Relaxed point defects in Ag2In2Se3S (C2)

Each is one defect in a periodic cell, named by the atoms that it adds and removes. Nearby atoms may have rearranged, and its site needn't be the most stable one. Unless it was free, the lattice is the bulk crystal's, which may come from another functional.

One interstitial H atom (Ag12HIn12S6Se18, charge +1), relaxed in HSE06:
49
Lattice="-6.5161 -9.1972 0.0304 6.5161 -9.1972 -0.0304 -5.4501 0 10.6156" pbc="T T T"
Se -0.01 -7.679 0
Ag 4.545 -9.247 0.84
Ag -1.999 -12.24 0.917
Ag -1.964 -6.136 0.924
Se 2.511 -4.687 1.234
Se 2.52 -10.827 1.255
Se -3.985 -7.771 1.27
In 0.761 -15.257 1.9
In 0.63 -9.227 1.949
In 0.597 -3.101 1.921
S -1.401 -16.568 2.534
S -1.344 -10.544 2.636
S -1.345 -4.438 2.664
In -3.295 -9.185 3.317
In -3.314 -3.088 3.292
In -3.496 -15.242 3.366
H -1.02 -17.08 3.731
Se -5.099 -10.907 3.964
Se 1.276 -7.78 3.994
Se -5.227 -4.669 4.005
Ag -0.744 -12.266 4.346
Ag -0.746 -6.167 4.394
Ag -7.041 -9.768 5.088
Se -2.686 -13.809 5.318
Se -2.718 -7.681 5.315
Se -2.846 -1.589 5.34
Ag -4.641 -6.109 6.197
Ag -4.674 -12.309 6.27
Ag 1.748 -9.184 6.251
Se -0.24 -10.83 6.571
Se -6.685 -7.709 6.62
Se -0.227 -4.666 6.572
In -2.13 -15.371 7.295
In -2.119 -9.229 7.291
In -2.154 -3.121 7.307
S -4.102 -16.683 7.971
S -4.095 -10.558 7.963
S -4.117 -4.448 7.988
In -6.081 -15.338 8.602
In -6.06 -9.22 8.648
In -6.096 -3.095 8.615
Se -7.969 -10.811 9.312
Se -1.438 -7.749 9.298
Se -7.977 -4.699 9.327
Ag -3.499 -12.306 9.665
Ag -10.01 -9.24 9.683
Ag -3.497 -6.195 9.668
Se -5.499 -13.792 10.588
Se -5.454 -1.553 10.584

One interstitial H atom (Ag12HIn12S6Se18, charge -1), relaxed in HSE06:
49
Lattice="-6.5161 -9.1972 0.0304 6.5161 -9.1972 -0.0304 -5.4501 0 10.6156" pbc="T T T"
Se 0.046 -13.97 0.208
Ag 4.515 -9.338 0.82
Ag -1.841 -6.095 0.859
Ag -1.818 -12.274 1.032
Se -3.853 -7.731 1.012
Se 2.443 -10.835 1.3
Se 2.57 -4.649 1.287
In 0.524 -9.244 2.014
In 0.64 -3.094 1.974
In 0.77 -15.659 2.24
S -1.452 -16.788 2.571
S -1.537 -10.395 2.676
S -1.344 -4.424 2.654
In -3.327 -15.385 3.294
In -3.64 -8.915 3.319
In -3.337 -3.092 3.325
H -5.176 -7.695 3.702
Se -5.24 -10.854 4.027
Se 1.278 -7.749 3.985
Se -5.271 -4.598 4.043
Ag -0.821 -12.199 4.215
Ag -7.286 -9.212 4.412
Ag -0.698 -6.089 4.432
Se -2.663 -13.853 5.268
Se -2.689 -1.591 5.328
Se -2.625 -7.653 5.37
Ag -4.607 -12.301 6.21
Ag 1.842 -9.263 6.168
Ag -4.632 -6.128 6.153
Se -0.196 -10.857 6.546
Se -6.673 -7.749 6.621
Se -0.128 -4.692 6.666
In -2.075 -15.372 7.277
In -2.065 -9.248 7.291
In -2.064 -3.127 7.305
S -4.083 -16.689 7.888
S -4.039 -10.595 7.982
S -4.043 -4.458 7.978
In -6.021 -9.24 8.624
In -6.025 -3.111 8.593
In -5.995 -15.343 8.748
Se -7.883 -10.874 9.35
Se -1.399 -7.775 9.299
Se -7.966 -4.646 9.29
Ag -9.957 -9.292 9.564
Ag -3.602 -12.373 9.745
Ag -3.394 -6.143 9.743
Se -5.362 -7.709 10.593
Se -5.411 -1.578 10.581

One interstitial H atom (Ag12HIn12S6Se18, atomic moments summing to 0.6 μB), loosely relaxed in HSE06:
49
Lattice="-6.5161 -9.1972 0.0304 6.5161 -9.1972 -0.0304 -5.4501 0 10.6156" pbc="T T T"
Ag -1.998 -12.24 0.926
Ag 4.533 -9.25 0.867
Ag -1.987 -6.15 0.939
Se 2.513 -4.686 1.223
Se 2.514 -10.834 1.253
Se -3.998 -7.793 1.265
In 0.77 -15.255 1.9
In 0.628 -9.222 1.943
In 0.595 -3.105 1.91
S -1.411 -16.558 2.546
S -1.341 -10.546 2.642
S -1.35 -4.438 2.664
In -3.288 -9.18 3.325
In -3.321 -3.088 3.301
In -3.515 -15.228 3.374
H -1.004 -17.085 3.717
Se -5.085 -10.918 3.957
Se 1.283 -7.797 4.004
Se -5.223 -4.682 4.021
Ag -0.733 -12.275 4.342
Ag -0.73 -6.173 4.381
Ag -7.04 -9.779 5.044
Se -2.688 -13.79 5.32
Se -2.712 -7.669 5.321
Se -2.85 -1.575 5.342
Ag -4.653 -6.12 6.21
Ag -4.684 -12.304 6.272
Ag 1.737 -9.187 6.264
Se -0.244 -10.839 6.568
Se -6.702 -7.717 6.594
Se -0.229 -4.671 6.557
In -2.124 -15.358 7.294
In -2.113 -9.226 7.298
In -2.148 -3.118 7.305
S -4.098 -16.677 7.969
S -4.096 -10.552 7.959
S -4.115 -4.445 7.986
In -6.082 -15.333 8.605
In -6.065 -9.21 8.634
In -6.097 -3.093 8.623
Se -7.959 -10.817 9.316
Se -1.431 -7.753 9.316
Se -7.97 -4.705 9.346
Ag -3.486 -12.304 9.656
Ag -10 -9.247 9.664
Ag -3.489 -6.194 9.668
Se -5.492 -13.78 10.588
Se -5.467 -7.666 10.609
Se -5.458 -1.536 10.587
